Relaxed structures: P42/nmc Zn3P2(100) on Fd-3m Si(110)

1 cell of Zn3P2(100) on 4 of Si(110), with [010] along [1-10]; the film is strained by −3.9% and −4.0% in the plane and +3.0% along its normal. The learned potential PET-MAD placed the film on the substrate, for up to three pairs of terminations. DFT then relaxed up to 6 Å on each side of the interface, with the rest of the substrate held and the rest of the film rigid, and the same atoms of each slab alone.

The interface (8 H, 48 P, 96 Si and 72 Zn atoms), relaxed in r2SCAN+rVV10:
224
Lattice="7.6806 0 0 0 10.862 0 0 0 60.48" pbc="T T F"
H 0.008 2.223 6.694
H 3.848 2.223 6.694
H 1.932 4.58 6.694
H 5.772 4.58 6.694
H 0.008 7.654 6.694
H 3.848 7.654 6.694
H 1.932 10.011 6.694
H 5.772 10.011 6.694
Si 1.927 0.02 7.91
Si 5.768 0.02 7.91
Si 0.008 1.355 7.911
Si 3.849 1.355 7.911
Si 1.927 5.451 7.91
Si 5.768 5.451 7.91
Si 0.008 6.786 7.911
Si 3.849 6.786 7.911
Si 0.006 2.723 9.81
Si 3.846 2.723 9.81
Si 1.927 4.077 9.809
Si 5.767 4.077 9.809
Si 0.006 8.154 9.81
Si 3.846 8.154 9.81
Si 1.927 9.508 9.809
Si 5.767 9.508 9.809
Si 1.922 0.004 11.724
Si 5.763 0.004 11.724
Si 0.004 1.359 11.723
Si 3.844 1.359 11.723
Si 1.922 5.435 11.724
Si 5.763 5.435 11.724
Si 0.004 6.79 11.723
Si 3.844 6.79 11.723
Si 0 2.716 13.637
Si 3.84 2.716 13.637
Si 1.92 4.073 13.637
Si 5.76 4.073 13.637
Si 0 8.146 13.637
Si 3.84 8.146 13.637
Si 1.92 9.504 13.637
Si 5.76 9.504 13.637
Si 1.92 0 15.557
Si 5.76 0 15.557
Si 0 1.358 15.557
Si 3.84 1.358 15.557
Si 1.92 5.431 15.557
Si 5.76 5.431 15.557
Si 0 6.789 15.557
Si 3.84 6.789 15.557
Si 0 2.716 17.478
Si 3.84 2.716 17.478
Si 1.92 4.073 17.478
Si 5.76 4.073 17.478
Si 0 8.146 17.478
Si 3.84 8.146 17.478
Si 1.92 9.504 17.478
Si 5.76 9.504 17.478
Si 1.92 0 19.398
Si 5.76 0 19.398
Si 0 1.358 19.398
Si 3.84 1.358 19.398
Si 1.92 5.431 19.398
Si 5.76 5.431 19.398
Si 0 6.789 19.398
Si 3.84 6.789 19.398
Si 0 2.716 21.318
Si 3.84 2.716 21.318
Si 1.92 4.073 21.318
Si 5.76 4.073 21.318
Si 0 8.146 21.318
Si 3.84 8.146 21.318
Si 1.92 9.504 21.318
Si 5.76 9.504 21.318
Si 1.92 0 23.238
Si 5.76 0 23.238
Si 0 1.358 23.238
Si 3.84 1.358 23.238
Si 1.92 5.431 23.238
Si 5.76 5.431 23.238
Si 0 6.789 23.238
Si 3.84 6.789 23.238
Si 5.758 4.057 25.141
Si 0.003 8.164 25.139
Si 3.831 8.163 25.139
Si 3.837 2.699 25.17
Si 7.678 2.699 25.17
Si 1.917 4.064 25.168
Si 1.917 9.515 25.154
Si 5.757 9.504 25.161
Si 5.756 5.512 26.976
Si 3.845 1.303 27.074
Si 7.669 1.302 27.074
Si 1.915 5.47 27.056
Si 0.007 6.829 27.055
Si 3.825 6.828 27.055
Si 1.917 10.825 27.109
Si 5.756 10.8 27.129
Si 5.755 4.084 28.787
Si 3.853 2.714 28.949
Si 7.656 2.713 28.949
Si 1.914 4.032 28.906
Si 3.833 8.055 29.049
Si 7.679 8.056 29.049
Si 1.916 9.408 28.992
Si 5.755 9.393 29.038
Zn 3.851 1.047 30.755
Zn 7.653 1.044 30.756
P 5.757 5.098 30.858
Zn 0.117 6.64 30.937
Zn 3.713 6.638 30.935
P 5.751 10.621 30.945
P 1.913 10.658 30.89
P 1.914 5.039 30.975
Zn 4.04 3.606 31.398
Zn 7.471 3.602 31.398
Zn 1.912 8.943 32.451
Zn 5.749 9.078 32.693
Zn 1.913 3.854 33.087
Zn 5.754 6.264 33.063
P 0.006 7.746 33.087
P 3.816 7.74 33.088
P 0.017 2.222 33.221
P 3.815 2.228 33.222
Zn 1.918 0.938 33.448
Zn 5.754 1.032 33.445
P 1.91 4.944 35.135
P 5.755 5.063 35.073
Zn 3.847 9.165 35.122
Zn 7.667 9.172 35.124
Zn 4.053 3.472 35.208
Zn 7.448 3.464 35.207
Zn 0.209 6.511 35.15
Zn 3.616 6.505 35.153
P 1.919 10.327 35.19
P 5.755 10.375 35.165
Zn 1.919 0.984 36.933
Zn 5.749 1.019 36.926
P 3.841 2.295 37.237
P 7.668 2.28 37.232
Zn 1.903 3.851 37.238
Zn 5.758 6.127 37.197
P 3.829 7.692 37.203
P 7.677 7.697 37.201
Zn 1.915 8.953 37.52
Zn 5.752 8.999 37.505
Zn 0.008 0.813 39.283
Zn 3.821 0.823 39.285
Zn 4.043 3.544 39.275
Zn 7.462 3.527 39.272
P 1.91 4.968 39.28
P 5.761 5.085 39.274
Zn 3.613 6.548 39.278
Zn 0.214 6.553 39.277
P 1.917 10.455 39.275
P 5.753 10.493 39.28
Zn 1.914 8.963 41.039
Zn 5.75 9.001 41.057
P 3.839 2.301 41.318
P 7.666 2.285 41.316
Zn 1.902 3.858 41.324
Zn 5.757 6.131 41.35
P 3.825 7.692 41.352
P 7.678 7.697 41.351
Zn 1.917 0.993 41.625
Zn 5.747 1.034 41.642
Zn 4.049 3.441 43.398
Zn 7.449 3.427 43.395
P 1.907 4.9 43.4
P 5.755 5.016 43.391
Zn 3.617 6.45 43.395
Zn 0.206 6.455 43.394
Zn 3.846 9.162 43.396
Zn 7.659 9.169 43.395
P 1.914 10.352 43.391
P 5.75 10.391 43.394
Zn 1.919 0.984 45.168
Zn 5.749 1.019 45.162
Zn 5.758 6.127 45.432
P 3.829 7.692 45.439
P 7.677 7.697 45.437
P 3.841 2.295 45.473
P 7.668 2.28 45.468
Zn 1.903 3.851 45.474
Zn 5.752 8.999 45.741
Zn 1.915 8.953 45.756
Zn 0.008 0.813 47.519
Zn 3.821 0.823 47.521
Zn 4.043 3.544 47.511
Zn 7.462 3.527 47.508
P 1.91 4.968 47.516
P 5.761 5.085 47.51
Zn 3.613 6.548 47.514
Zn 0.214 6.553 47.513
P 1.917 10.455 47.511
P 5.753 10.493 47.515
Zn 5.754 9.012 49.238
Zn 1.923 8.914 49.263
P 0.069 2.292 49.532
P 3.758 2.304 49.534
Zn 1.905 3.98 49.644
Zn 5.769 6.059 49.598
P 3.881 7.701 49.576
P 7.634 7.713 49.579
Zn 1.917 0.875 49.785
Zn 5.751 1.201 49.855
Zn 3.976 9.194 51.533
Zn 7.554 9.207 51.534
P 5.761 4.809 51.573
Zn 0.084 6.471 51.608
Zn 3.75 6.455 51.602
P 1.927 10.218 51.621
Zn 3.968 3.269 51.713
Zn 7.544 3.256 51.71
P 1.909 5.101 51.696
P 5.761 10.667 51.732
Zn 1.919 1.045 53.151
Zn 1.917 8.329 53.289
Zn 5.75 1.608 53.364
Zn 5.76 6.157 53.438
Zn 5.76 9.135 53.504
Zn 1.907 3.828 53.637
P 0.147 2.317 53.841
P 3.681 2.33 53.843
P 4.005 7.677 53.764
P 7.513 7.678 53.777

The strained slab of P42/nmc Zn3P2(100) alone (48 P and 72 Zn atoms), relaxed in r2SCAN+rVV10:
120
Lattice="7.6806 0 0 0 10.862 0 0 0 38.4" pbc="T T F"
P 1.897 10.511 7.632
P 1.909 4.563 7.726
P 5.764 5.325 7.665
P 5.732 10.42 7.726
Zn 3.825 0.594 8.188
Zn 7.643 0.592 8.172
Zn 7.309 3.721 8.339
Zn 3.471 6.106 8.392
Zn 4.444 3.65 8.478
Zn 0.473 6.187 8.459
Zn 1.911 8.899 9.222
Zn 5.722 8.849 9.363
Zn 1.882 0.823 10.009
P 7.591 2.222 10.041
Zn 1.935 3.705 10.001
Zn 5.782 6.14 9.957
P 3.77 7.717 10.007
P 0.02 7.771 10.034
Zn 5.757 0.679 10.091
P 3.893 2.182 10.098
P 1.905 4.887 12.027
P 5.754 5.059 12.013
P 1.929 10.461 12.009
Zn 4.083 3.438 12.099
Zn 7.419 3.424 12.081
Zn 0.229 6.484 12.076
Zn 3.595 6.474 12.074
Zn 0.041 9.236 12.107
Zn 3.807 9.214 12.077
P 5.76 10.354 12.08
Zn 1.916 0.991 13.826
Zn 5.746 1.027 13.819
P 3.838 2.303 14.13
P 7.665 2.288 14.125
Zn 1.901 3.859 14.131
Zn 5.755 6.135 14.09
P 3.826 7.7 14.097
P 7.674 7.705 14.094
Zn 1.912 8.961 14.413
Zn 5.749 9.007 14.398
Zn 0.005 0.821 16.176
Zn 3.818 0.831 16.179
Zn 7.459 3.535 16.165
Zn 4.04 3.552 16.168
P 1.907 4.976 16.173
P 5.758 5.093 16.167
Zn 0.211 6.561 16.17
Zn 3.61 6.556 16.171
P 1.914 10.463 16.168
P 5.75 10.502 16.173
Zn 1.911 8.971 17.932
Zn 5.747 9.009 17.95
P 3.836 2.309 18.211
P 7.663 2.293 18.209
Zn 1.899 3.866 18.217
Zn 5.754 6.139 18.243
P 3.823 7.7 18.245
P 7.676 7.705 18.244
Zn 1.914 1.001 18.518
Zn 5.744 1.042 18.535
Zn 4.046 3.449 20.291
Zn 7.446 3.435 20.288
P 1.904 4.908 20.294
P 5.752 5.024 20.284
Zn 0.203 6.463 20.287
Zn 3.614 6.458 20.288
Zn 3.843 9.17 20.289
Zn 7.656 9.177 20.288
P 1.911 10.36 20.284
P 5.747 10.399 20.287
Zn 1.916 0.991 22.061
Zn 5.746 1.027 22.055
Zn 5.755 6.135 22.325
P 3.826 7.7 22.332
P 7.674 7.705 22.33
P 3.838 2.303 22.366
P 7.665 2.288 22.361
Zn 1.901 3.859 22.367
Zn 1.912 8.961 22.649
Zn 5.749 9.007 22.634
Zn 0.005 0.821 24.412
Zn 3.818 0.831 24.414
Zn 7.459 3.535 24.401
Zn 4.04 3.552 24.404
P 1.907 4.976 24.409
P 5.758 5.093 24.403
Zn 0.211 6.561 24.406
Zn 3.61 6.556 24.407
P 1.914 10.463 24.404
P 5.75 10.502 24.409
Zn 5.751 9.021 26.131
Zn 1.92 8.922 26.156
P 0.066 2.3 26.426
P 3.755 2.312 26.427
Zn 1.903 3.988 26.537
Zn 5.767 6.067 26.491
P 3.878 7.709 26.469
P 7.631 7.721 26.472
Zn 1.914 0.883 26.678
Zn 5.748 1.209 26.748
Zn 3.973 9.202 28.426
Zn 7.551 9.215 28.427
P 5.758 4.817 28.466
Zn 0.081 6.479 28.502
Zn 3.747 6.463 28.495
P 1.925 10.226 28.514
Zn 3.965 3.277 28.606
Zn 7.541 3.264 28.603
P 1.906 5.109 28.589
P 5.758 10.675 28.625
Zn 1.916 1.053 30.044
Zn 1.914 8.337 30.182
Zn 5.747 1.616 30.257
Zn 5.757 6.165 30.331
Zn 5.757 9.143 30.398
Zn 1.904 3.836 30.53
P 0.144 2.325 30.734
P 3.678 2.338 30.737
P 4.002 7.685 30.657
P 7.51 7.686 30.67

The interface (8 H, 48 P, 96 Si and 72 Zn atoms), relaxed in r2SCAN+rVV10:
224
Lattice="7.6806 0 0 0 10.862 0 0 0 60.48" pbc="T T F"
H 0.008 2.223 6.601
H 3.848 2.223 6.601
H 1.932 4.58 6.601
H 5.772 4.58 6.601
H 0.008 7.654 6.601
H 3.848 7.654 6.601
H 1.932 10.011 6.601
H 5.772 10.011 6.601
Si 1.927 0.02 7.817
Si 5.768 0.02 7.817
Si 0.008 1.355 7.818
Si 3.849 1.355 7.818
Si 1.927 5.451 7.817
Si 5.768 5.451 7.817
Si 0.008 6.786 7.818
Si 3.849 6.786 7.818
Si 0.006 2.723 9.717
Si 3.846 2.723 9.717
Si 1.927 4.077 9.716
Si 5.767 4.077 9.716
Si 0.006 8.154 9.717
Si 3.846 8.154 9.717
Si 1.927 9.508 9.716
Si 5.767 9.508 9.716
Si 1.922 0.004 11.631
Si 5.763 0.004 11.631
Si 0.004 1.359 11.63
Si 3.844 1.359 11.63
Si 1.922 5.435 11.631
Si 5.763 5.435 11.631
Si 0.004 6.79 11.63
Si 3.844 6.79 11.63
Si 0 2.716 13.544
Si 3.84 2.716 13.544
Si 1.92 4.073 13.544
Si 5.76 4.073 13.544
Si 0 8.146 13.544
Si 3.84 8.146 13.544
Si 1.92 9.504 13.544
Si 5.76 9.504 13.544
Si 1.92 0 15.464
Si 5.76 0 15.464
Si 0 1.358 15.464
Si 3.84 1.358 15.464
Si 1.92 5.431 15.464
Si 5.76 5.431 15.464
Si 0 6.789 15.464
Si 3.84 6.789 15.464
Si 0 2.716 17.385
Si 3.84 2.716 17.385
Si 1.92 4.073 17.385
Si 5.76 4.073 17.385
Si 0 8.146 17.385
Si 3.84 8.146 17.385
Si 1.92 9.504 17.385
Si 5.76 9.504 17.385
Si 1.92 0 19.305
Si 5.76 0 19.305
Si 0 1.358 19.305
Si 3.84 1.358 19.305
Si 1.92 5.431 19.305
Si 5.76 5.431 19.305
Si 0 6.789 19.305
Si 3.84 6.789 19.305
Si 0 2.716 21.225
Si 3.84 2.716 21.225
Si 1.92 4.073 21.225
Si 5.76 4.073 21.225
Si 0 8.146 21.225
Si 3.84 8.146 21.225
Si 1.92 9.504 21.225
Si 5.76 9.504 21.225
Si 1.92 0 23.145
Si 5.76 0 23.145
Si 0 1.358 23.145
Si 3.84 1.358 23.145
Si 1.92 5.431 23.145
Si 5.76 5.431 23.145
Si 0 6.789 23.145
Si 3.84 6.789 23.145
Si 0 8.175 25.04
Si 0.002 2.696 25.082
Si 3.842 2.701 25.078
Si 1.921 4.064 25.07
Si 5.762 4.063 25.069
Si 3.841 8.165 25.052
Si 1.924 9.521 25.081
Si 5.758 9.521 25.081
Si 1.916 5.494 26.939
Si 5.764 5.494 26.939
Si 0 6.839 26.948
Si 0.003 1.315 27
Si 3.844 1.334 27.003
Si 3.841 6.829 26.97
Si 1.931 10.827 27.055
Si 5.756 10.826 27.056
Si 1.908 4.079 28.787
Si 5.769 4.08 28.788
Si 3.838 2.748 28.884
Si 7.678 2.718 28.883
Si 0.008 8.084 28.926
Si 3.847 8.037 28.976
Si 1.942 9.403 28.959
Si 5.752 9.402 28.959
Zn 7.667 1.046 30.666
Zn 3.827 1.085 30.651
Zn 0.009 6.619 30.744
P 1.921 4.997 30.909
P 5.783 5 30.909
Zn 3.846 6.613 30.863
P 1.921 10.645 30.869
P 5.73 10.644 30.869
Zn 0.008 3.64 31.399
Zn 3.852 3.671 31.427
Zn 2.016 9.239 32.767
Zn 5.658 9.238 32.766
P 0.001 7.816 32.902
P 3.839 7.705 33.003
Zn 1.79 6.298 33.129
Zn 5.888 6.303 33.131
P 0.049 2.195 33.167
P 3.891 2.207 33.188
Zn 1.973 1.039 33.255
Zn 5.808 1.036 33.253
Zn 0.007 3.765 34.833
Zn 3.855 3.726 34.911
P 5.77 10.263 35.048
P 1.928 5.018 35.123
P 5.777 5.027 35.129
Zn 3.842 6.663 35.095
Zn 0.011 8.694 35.072
P 1.927 10.27 35.051
Zn 0.009 0.73 35.457
Zn 3.854 0.676 35.47
P 0.012 2.291 37.187
P 3.857 2.253 37.182
Zn 1.948 3.473 37.191
Zn 5.762 3.483 37.193
Zn 1.722 6.187 37.18
Zn 5.984 6.203 37.182
P 3.85 7.627 37.187
P 0.02 7.744 37.181
Zn 2.154 9.213 37.184
Zn 5.554 9.207 37.185
Zn 3.854 0.761 38.946
Zn 0.009 0.798 38.964
P 1.925 4.945 39.223
P 5.779 4.961 39.225
Zn 3.842 6.518 39.231
Zn 0.017 8.79 39.257
P 1.938 10.356 39.259
P 5.766 10.351 39.259
Zn 0.007 3.694 39.55
Zn 3.857 3.652 39.532
Zn 1.918 0.967 41.302
Zn 5.787 0.959 41.303
P 3.855 2.15 41.298
P 0.009 2.188 41.301
Zn 1.709 6.087 41.302
Zn 5.989 6.1 41.305
P 3.847 7.56 41.308
P 0.015 7.676 41.298
Zn 2.146 9.114 41.301
Zn 5.557 9.109 41.302
Zn 3.859 3.643 43.076
Zn 0.009 3.679 43.069
Zn 0.018 8.786 43.34
P 1.937 10.356 43.344
P 5.77 10.352 43.346
P 1.927 4.94 43.375
P 5.782 4.954 43.38
Zn 3.844 6.511 43.381
Zn 0.011 0.797 43.648
Zn 3.855 0.75 43.663
P 0.012 2.291 45.423
P 3.857 2.253 45.418
Zn 1.948 3.473 45.426
Zn 5.762 3.483 45.428
Zn 1.722 6.187 45.415
Zn 5.984 6.203 45.418
P 3.85 7.627 45.423
P 0.02 7.744 45.417
Zn 2.154 9.213 45.42
Zn 5.554 9.207 45.421
Zn 0.009 0.798 47.2
Zn 3.854 0.761 47.182
P 1.925 4.945 47.459
P 5.779 4.961 47.461
Zn 3.842 6.518 47.467
Zn 0.017 8.79 47.493
P 1.938 10.356 47.494
P 5.766 10.351 47.495
Zn 0.007 3.694 47.785
Zn 3.857 3.652 47.768
Zn 1.966 1.007 49.482
Zn 5.758 0.998 49.489
P 0.019 2.151 49.508
Zn 1.684 6.078 49.499
Zn 6.007 6.089 49.502
Zn 2.156 9.118 49.505
Zn 5.543 9.112 49.506
P 3.864 2.222 49.554
P 3.844 7.54 49.57
P 0.009 7.699 49.566
Zn 0.015 3.348 51.489
Zn 3.853 3.443 51.549
P 1.885 4.838 51.509
P 5.828 4.836 51.505
P 1.956 10.417 51.54
P 5.74 10.408 51.545
Zn 3.858 6.361 51.593
Zn 0.02 8.765 51.63
Zn 0.005 0.648 52.231
Zn 3.851 0.675 52.34
Zn 2.372 8.813 53.106
Zn 5.355 8.803 53.12
Zn 1.489 6.345 53.168
Zn 6.247 6.34 53.156
Zn 1.92 3.251 53.391
Zn 5.779 3.251 53.388
P 0.009 2.22 53.856
P 3.85 2.293 53.923
P 3.852 7.233 53.867
P 0.017 7.968 53.921

The strained slab of P42/nmc Zn3P2(100) alone (48 P and 72 Zn atoms), relaxed in r2SCAN+rVV10:
120
Lattice="7.6806 0 0 0 10.862 0 0 0 38.4" pbc="T T F"
P 2.076 4.961 7.625
P 5.639 4.975 7.626
P 1.777 10.331 7.698
P 5.943 10.329 7.704
Zn 3.851 6.457 7.889
Zn 0.02 0.916 7.986
Zn 0.021 8.82 8.037
Zn 3.859 0.126 8.182
Zn 0.015 4.209 8.177
Zn 3.863 3.703 8.326
P 0.017 2.428 9.809
Zn 1.802 5.91 9.762
Zn 5.912 5.919 9.764
P 3.854 7.746 9.817
Zn 1.825 1.002 9.949
Zn 5.898 0.988 9.946
P 3.864 2.032 9.874
P 0.022 7.487 9.905
Zn 2.018 9.132 9.886
Zn 5.7 9.117 9.887
Zn 3.86 3.549 11.707
Zn 0.013 3.827 11.676
Zn 3.849 6.632 11.869
Zn 0.025 8.704 11.894
P 5.812 10.345 11.931
P 1.907 10.356 11.931
P 2.001 4.954 11.959
P 5.712 4.964 11.962
Zn 3.863 0.721 12.229
Zn 0.015 0.787 12.28
P 3.86 2.247 13.994
P 0.015 2.285 13.999
Zn 1.95 3.467 14.002
Zn 5.764 3.477 14.005
Zn 1.724 6.181 13.992
Zn 5.986 6.197 13.994
P 3.852 7.621 13.999
P 0.023 7.738 13.993
Zn 2.157 9.207 13.996
Zn 5.556 9.201 13.997
Zn 0.012 0.792 15.776
Zn 3.856 0.755 15.758
P 1.928 4.939 16.035
P 5.782 4.955 16.037
Zn 3.845 6.512 16.043
Zn 0.019 8.784 16.069
P 5.768 10.345 16.071
P 1.941 10.35 16.071
Zn 3.86 3.646 16.344
Zn 0.01 3.688 16.362
Zn 1.921 0.961 18.114
Zn 5.789 0.953 18.115
P 3.857 2.144 18.11
P 0.012 2.183 18.113
Zn 1.711 6.081 18.114
Zn 5.992 6.094 18.117
P 3.85 7.554 18.12
P 0.017 7.67 18.11
Zn 2.149 9.108 18.113
Zn 5.559 9.103 18.114
Zn 3.862 3.637 19.888
Zn 0.011 3.672 19.881
P 1.93 4.934 20.187
P 5.784 4.948 20.192
Zn 3.846 6.505 20.193
Zn 0.021 8.78 20.152
P 5.772 10.346 20.158
P 1.939 10.35 20.156
Zn 3.858 0.744 20.475
Zn 0.014 0.791 20.46
P 3.86 2.247 22.23
P 0.015 2.285 22.235
Zn 1.95 3.467 22.238
Zn 5.764 3.477 22.241
Zn 1.724 6.181 22.227
Zn 5.986 6.197 22.23
P 3.852 7.621 22.235
P 0.023 7.738 22.229
Zn 2.157 9.207 22.232
Zn 5.556 9.201 22.233
Zn 0.012 0.792 24.012
Zn 3.856 0.755 23.994
P 1.928 4.939 24.271
P 5.782 4.955 24.273
Zn 3.845 6.512 24.279
Zn 0.019 8.784 24.305
P 5.768 10.345 24.307
P 1.941 10.35 24.307
Zn 3.86 3.646 24.58
Zn 0.01 3.688 24.597
Zn 1.969 1.001 26.294
Zn 5.76 0.992 26.3
P 0.022 2.145 26.32
Zn 1.687 6.072 26.311
Zn 6.01 6.083 26.314
Zn 2.159 9.112 26.317
Zn 5.546 9.106 26.318
P 3.866 2.216 26.366
P 3.846 7.534 26.382
P 0.012 7.693 26.378
Zn 0.018 3.342 28.301
P 1.887 4.832 28.321
P 5.83 4.83 28.317
Zn 3.855 3.437 28.361
Zn 3.861 6.355 28.405
Zn 0.023 8.759 28.442
P 1.958 10.411 28.352
P 5.743 10.402 28.357
Zn 0.008 0.642 29.043
Zn 3.854 0.669 29.152
Zn 2.375 8.807 29.918
Zn 5.357 8.797 29.932
Zn 1.491 6.339 29.98
Zn 6.249 6.334 29.968
Zn 1.923 3.245 30.203
Zn 5.782 3.245 30.2
P 0.012 2.214 30.668
P 3.852 2.287 30.735
P 3.855 7.227 30.679
P 0.02 7.962 30.733

The interface (8 H, 48 P, 96 Si and 72 Zn atoms), relaxed in r2SCAN+rVV10:
224
Lattice="7.6806 0 0 0 10.862 0 0 0 64" pbc="T T F"
H 0.008 2.223 7.768
H 3.848 2.223 7.768
H 1.932 4.58 7.768
H 5.772 4.58 7.768
H 0.008 7.654 7.768
H 3.848 7.654 7.768
H 1.932 10.011 7.768
H 5.772 10.011 7.768
Si 1.927 0.02 8.983
Si 5.768 0.02 8.983
Si 0.008 1.355 8.984
Si 3.849 1.355 8.984
Si 1.927 5.451 8.983
Si 5.768 5.451 8.983
Si 0.008 6.786 8.984
Si 3.849 6.786 8.984
Si 0.006 2.723 10.884
Si 3.846 2.723 10.884
Si 1.927 4.077 10.882
Si 5.767 4.077 10.882
Si 0.006 8.154 10.884
Si 3.846 8.154 10.884
Si 1.927 9.508 10.882
Si 5.767 9.508 10.882
Si 1.922 0.004 12.798
Si 5.763 0.004 12.798
Si 0.004 1.359 12.796
Si 3.844 1.359 12.796
Si 1.922 5.435 12.798
Si 5.763 5.435 12.798
Si 0.004 6.79 12.796
Si 3.844 6.79 12.796
Si 0 2.716 14.711
Si 3.84 2.716 14.711
Si 1.92 4.073 14.711
Si 5.76 4.073 14.711
Si 0 8.146 14.711
Si 3.84 8.146 14.711
Si 1.92 9.504 14.711
Si 5.76 9.504 14.711
Si 1.92 0 16.631
Si 5.76 0 16.631
Si 0 1.358 16.631
Si 3.84 1.358 16.631
Si 1.92 5.431 16.631
Si 5.76 5.431 16.631
Si 0 6.789 16.631
Si 3.84 6.789 16.631
Si 0 2.716 18.551
Si 3.84 2.716 18.551
Si 1.92 4.073 18.551
Si 5.76 4.073 18.551
Si 0 8.146 18.551
Si 3.84 8.146 18.551
Si 1.92 9.504 18.551
Si 5.76 9.504 18.551
Si 1.92 0 20.471
Si 5.76 0 20.471
Si 0 1.358 20.471
Si 3.84 1.358 20.471
Si 1.92 5.431 20.471
Si 5.76 5.431 20.471
Si 0 6.789 20.471
Si 3.84 6.789 20.471
Si 0 2.716 22.392
Si 3.84 2.716 22.392
Si 1.92 4.073 22.392
Si 5.76 4.073 22.392
Si 0 8.146 22.392
Si 3.84 8.146 22.392
Si 1.92 9.504 22.392
Si 5.76 9.504 22.392
Si 1.92 0 24.312
Si 5.76 0 24.312
Si 0 1.358 24.312
Si 3.84 1.358 24.312
Si 1.92 5.431 24.312
Si 5.76 5.431 24.312
Si 0 6.789 24.312
Si 3.84 6.789 24.312
Si 3.838 2.734 26.211
Si 7.679 2.756 26.183
Si 3.838 8.131 26.231
Si 1.908 9.477 26.215
Si 5.769 9.476 26.214
Si 1.919 4.101 26.274
Si 5.757 4.1 26.274
Si 7.678 8.104 26.295
Si 1.893 0.048 28.055
Si 5.781 0.049 28.053
Si 3.837 1.36 28.111
Si 7.677 1.421 28.092
Si 3.837 6.733 28.131
Si 1.914 5.399 28.268
Si 5.758 5.397 28.269
Si 7.676 6.746 28.283
Si 3.835 8.222 29.88
Si 1.879 9.515 29.947
Si 5.79 9.517 29.945
Si 3.836 2.74 29.967
Si 7.676 2.794 29.952
Si 1.938 4.093 30.229
Si 5.733 4.093 30.23
Si 7.674 8.131 30.229
Zn 3.832 1.272 31.833
Zn 7.675 1.325 31.835
P 1.888 10.799 31.783
P 5.779 10.802 31.781
Zn 3.836 9.379 32.069
P 7.669 7.539 32.541
Zn 1.936 3.793 32.655
Zn 5.727 3.792 32.657
P 7.673 2.916 33.538
P 3.831 2.843 33.578
Zn 1.862 6.483 33.59
Zn 5.794 6.482 33.589
P 3.828 7.724 33.595
Zn 1.416 9.32 33.556
Zn 6.262 9.329 33.556
Zn 3.831 0.992 34.98
Zn 7.674 1.153 35.047
Zn 3.835 9.042 35.526
P 1.854 10.62 35.5
P 5.809 10.624 35.499
P 1.911 5.259 35.584
P 5.748 5.251 35.578
Zn 3.826 3.891 35.703
Zn 7.672 3.863 35.731
Zn 7.666 6.539 35.835
Zn 1.924 1.33 37.62
Zn 5.737 1.338 37.618
P 7.673 2.521 37.614
P 3.828 2.56 37.617
Zn 2.127 6.472 37.621
Zn 5.527 6.458 37.618
P 7.666 7.931 37.624
P 3.833 8.047 37.615
Zn 1.695 9.481 37.618
Zn 5.965 9.486 37.618
Zn 3.827 4.05 39.385
Zn 7.678 4.014 39.392
P 1.919 5.326 39.696
P 5.746 5.311 39.692
Zn 7.662 6.882 39.697
Zn 3.837 9.158 39.656
P 1.908 10.723 39.663
P 5.755 10.728 39.66
Zn 7.674 1.122 39.979
Zn 3.83 1.168 39.964
P 7.676 2.624 41.734
P 3.831 2.662 41.739
Zn 5.766 3.844 41.742
Zn 1.9 3.854 41.745
Zn 2.122 6.575 41.734
Zn 5.54 6.558 41.732
P 7.668 7.999 41.739
P 3.839 8.116 41.733
Zn 1.692 9.579 41.737
Zn 5.973 9.584 41.736
Zn 7.672 1.132 43.498
Zn 3.828 1.169 43.516
P 1.917 5.332 43.777
P 5.744 5.316 43.775
Zn 7.66 6.889 43.783
Zn 3.835 9.161 43.809
P 1.904 10.723 43.811
P 5.757 10.728 43.811
Zn 7.676 4.023 44.084
Zn 3.826 4.065 44.102
Zn 1.924 1.33 45.855
Zn 5.737 1.338 45.854
P 7.673 2.521 45.85
P 3.828 2.56 45.853
Zn 2.127 6.472 45.857
Zn 5.527 6.458 45.854
P 7.666 7.931 45.86
P 3.833 8.047 45.85
Zn 1.695 9.481 45.854
Zn 5.965 9.486 45.853
Zn 3.827 4.05 47.621
Zn 7.678 4.014 47.628
P 1.919 5.326 47.932
P 5.746 5.311 47.927
Zn 7.662 6.882 47.933
Zn 3.837 9.158 47.892
P 1.908 10.723 47.898
P 5.755 10.728 47.896
Zn 7.674 1.122 48.215
Zn 3.83 1.168 48.2
P 7.676 2.624 49.97
P 3.831 2.662 49.975
Zn 5.766 3.844 49.978
Zn 1.9 3.854 49.98
Zn 2.122 6.575 49.97
Zn 5.54 6.558 49.967
P 7.668 7.999 49.975
P 3.839 8.116 49.969
Zn 1.692 9.579 49.973
Zn 5.973 9.584 49.972
Zn 3.835 1.041 51.542
Zn 0 1.144 51.729
P 1.901 5.36 52.011
P 5.761 5.353 52.012
P 1.924 10.725 52.032
P 5.75 10.734 52.032
Zn 3.845 8.938 52.075
Zn 7.667 6.992 52.184
Zn 7.674 4.015 52.36
Zn 3.83 4.12 52.554
Zn 2.025 1.567 53.697
Zn 5.635 1.576 53.695
Zn 1.858 9.242 53.799
Zn 5.808 9.26 53.805
P 7.673 2.388 54.062
Zn 2.254 6.309 54.186
Zn 5.425 6.315 54.185
P 7.669 8.145 54.321
P 3.835 8.167 54.302
P 3.828 2.654 54.383
Zn 7.678 4.089 55.547
Zn 3.831 4.437 55.926
P 1.794 5.337 56.244
P 5.874 5.329 56.24
Zn 7.671 6.772 56.177
